Relaxed structures from a DFT study of cyclo[C(CHC)CH(O)CHCCCH] adsorbed on Ru(10-11)

They can include metastable forms and reference structures, such as a clean host or a free molecule. Learned potentials proposed many of the starting structures, and made any amorphous part.

A slab (C8H4ORu56), relaxed in rev-vdW-DF2 with the first 28 atoms held:
69
Lattice="9.7555 0 0 -4.8777 9.4871 0 0 0 22.5" pbc="T T F"
Ru 3.493 0 6
Ru 8.371 1.355 6
Ru 3.493 2.711 6
Ru -1.385 4.066 6
Ru 3.493 5.421 6
Ru -1.385 6.777 6
Ru 3.493 8.132 6
Ru 0.866 0 6.343
Ru 5.743 1.355 6.343
Ru 0.866 2.711 6.343
Ru 5.744 4.066 6.343
Ru 0.866 5.421 6.343
Ru 5.744 6.777 6.343
Ru 0.866 8.132 6.343
Ru 7.241 0 8.058
Ru 2.363 1.355 8.058
Ru 7.241 2.711 8.058
Ru 2.363 4.066 8.058
Ru -2.515 5.421 8.058
Ru 2.363 6.777 8.058
Ru -2.515 8.132 8.058
Ru 4.614 0 8.401
Ru -0.264 1.355 8.401
Ru 4.614 2.711 8.401
Ru -0.264 4.066 8.401
Ru 4.614 5.421 8.401
Ru -0.264 6.777 8.401
Ru 4.614 8.132 8.401
Ru 6.118 1.352 10.116
Ru 1.216 2.723 10.144
Ru 6.119 4.078 10.111
Ru 1.195 5.418 10.108
Ru 1.214 8.13 10.147
Ru 1.216 0.016 10.152
Ru 6.118 6.798 10.174
Ru -1.382 2.696 10.444
Ru 8.352 0.013 10.495
Ru 3.473 1.383 10.492
Ru 3.474 4.076 10.487
Ru -1.42 5.446 10.493
Ru 3.486 6.779 10.488
Ru -1.418 8.143 10.485
Ru 5.06 2.702 12.102
Ru 5 5.485 12.147
Ru 0.152 6.784 12.138
Ru 5.019 8.162 12.148
Ru 0.113 9.464 12.127
Ru 0.203 4.066 12.157
Ru 0.124 1.443 12.27
Ru 2.317 0.034 12.427
Ru 7.314 4.087 12.422
Ru 2.333 8.123 12.415
Ru 7.252 1.238 12.452
Ru 2.334 5.444 12.532
Ru 2.477 2.666 12.613
Ru -2.468 6.782 12.59
C 8.411 2.577 13.433
C 4.044 3.445 13.827
C 3.824 4.862 13.835
C 5.345 2.925 14.244
C 4.809 5.764 14.334
C 7.894 3.495 14.433
C 6.488 3.885 14.434
O -2.649 6.284 14.488
H 4.527 6.782 14.623
H 5.425 1.939 14.715
C 6.148 5.318 14.914
H -1.166 4.125 15.002
H 6.136 5.355 16.025

A slab (C8H4ORu56), relaxed in rev-vdW-DF2 with the first 28 atoms held:
69
Lattice="9.7555 0 0 -4.8777 9.4871 0 0 0 22.5" pbc="T T F"
Ru 3.493 0 6
Ru 8.371 1.355 6
Ru 3.493 2.711 6
Ru -1.385 4.066 6
Ru 3.493 5.421 6
Ru -1.385 6.777 6
Ru 3.493 8.132 6
Ru 0.866 0 6.343
Ru 5.743 1.355 6.343
Ru 0.866 2.711 6.343
Ru 5.744 4.066 6.343
Ru 0.866 5.421 6.343
Ru 5.744 6.777 6.343
Ru 0.866 8.132 6.343
Ru 7.241 0 8.058
Ru 2.363 1.355 8.058
Ru 7.241 2.711 8.058
Ru 2.363 4.066 8.058
Ru -2.515 5.421 8.058
Ru 2.363 6.777 8.058
Ru -2.515 8.132 8.058
Ru 4.614 0 8.401
Ru -0.264 1.355 8.401
Ru 4.614 2.711 8.401
Ru -0.264 4.066 8.401
Ru 4.614 5.421 8.401
Ru -0.264 6.777 8.401
Ru 4.614 8.132 8.401
Ru 1.218 0.018 10.133
Ru 6.11 1.358 10.108
Ru 1.211 2.717 10.132
Ru 1.202 5.409 10.113
Ru 1.21 8.126 10.146
Ru 6.138 4.08 10.153
Ru 6.118 6.799 10.153
Ru 8.352 0.02 10.475
Ru 3.477 1.376 10.493
Ru -1.388 2.716 10.478
Ru 3.484 4.067 10.492
Ru -1.404 5.44 10.481
Ru 3.48 6.771 10.477
Ru -1.413 8.14 10.478
Ru 5.065 2.696 12.112
Ru 0.237 4.077 12.147
Ru 5.017 5.479 12.136
Ru 0.164 6.773 12.133
Ru 4.983 8.164 12.129
Ru 0.101 9.451 12.126
Ru 0.124 1.438 12.291
Ru 2.299 0.016 12.412
Ru 7.235 1.191 12.428
Ru 2.331 8.111 12.408
Ru -2.527 6.893 12.492
Ru 2.457 2.671 12.601
Ru 7.373 4.105 12.589
Ru 2.375 5.442 12.551
C 8.408 2.368 13.487
C 3.996 3.374 13.842
C 3.88 4.804 13.835
O -2.391 5.746 14.165
C 5.244 2.751 14.271
C 4.93 5.654 14.319
C 7.846 3.204 14.505
C 6.429 3.617 14.483
H 5.249 1.739 14.689
H 4.697 6.67 14.65
C 6.239 5.094 14.85
H -1.233 3.781 15.15
H 6.365 5.305 15.932

A slab (C8H4ORu56), relaxed in rev-vdW-DF2 with the first 28 atoms held:
69
Lattice="9.7555 0 0 -4.8777 9.4871 0 0 0 22.5" pbc="T T F"
Ru 3.493 0 6
Ru 8.371 1.355 6
Ru 3.493 2.711 6
Ru -1.385 4.066 6
Ru 3.493 5.421 6
Ru -1.385 6.777 6
Ru 3.493 8.132 6
Ru 0.866 0 6.343
Ru 5.743 1.355 6.343
Ru 0.866 2.711 6.343
Ru 5.744 4.066 6.343
Ru 0.866 5.421 6.343
Ru 5.744 6.777 6.343
Ru 0.866 8.132 6.343
Ru 7.241 0 8.058
Ru 2.363 1.355 8.058
Ru 7.241 2.711 8.058
Ru 2.363 4.066 8.058
Ru -2.515 5.421 8.058
Ru 2.363 6.777 8.058
Ru -2.515 8.132 8.058
Ru 4.614 0 8.401
Ru -0.264 1.355 8.401
Ru 4.614 2.711 8.401
Ru -0.264 4.066 8.401
Ru 4.614 5.421 8.401
Ru -0.264 6.777 8.401
Ru 4.614 8.132 8.401
Ru 1.223 2.722 10.139
Ru 6.104 4.061 10.138
Ru 1.208 5.436 10.13
Ru 6.128 6.784 10.14
Ru 1.216 8.127 10.106
Ru 1.242 0.018 10.162
Ru 6.088 1.354 10.158
Ru 8.351 0.001 10.49
Ru 3.465 1.358 10.491
Ru -1.398 2.724 10.482
Ru 3.483 4.081 10.497
Ru -1.394 5.414 10.454
Ru 3.484 6.776 10.489
Ru -1.394 8.15 10.455
Ru 0.118 1.377 12.14
Ru 4.982 2.685 12.141
Ru 4.996 8.182 12.13
Ru 0.165 9.486 12.138
Ru 0.14 4.121 12.242
Ru 5.022 5.399 12.163
Ru 0.186 6.758 12.193
Ru 7.216 1.362 12.42
Ru 2.318 2.706 12.419
Ru -2.416 6.831 12.438
Ru 2.37 0.042 12.502
Ru 7.265 4 12.454
Ru 2.356 8.153 12.549
Ru 2.398 5.362 12.563
C -1.213 5.405 13.385
C 3.863 7.47 13.832
C 3.848 6.038 13.863
O -2.345 8.124 14.117
C 5.018 5.308 14.311
C 5.001 8.202 14.312
C -2.206 5.124 14.397
C 6.313 6.001 14.35
H 4.95 4.278 14.674
H 4.883 9.218 14.701
C -3.476 7.494 14.77
H -2.045 4.438 15.242
H -3.338 7.594 15.869
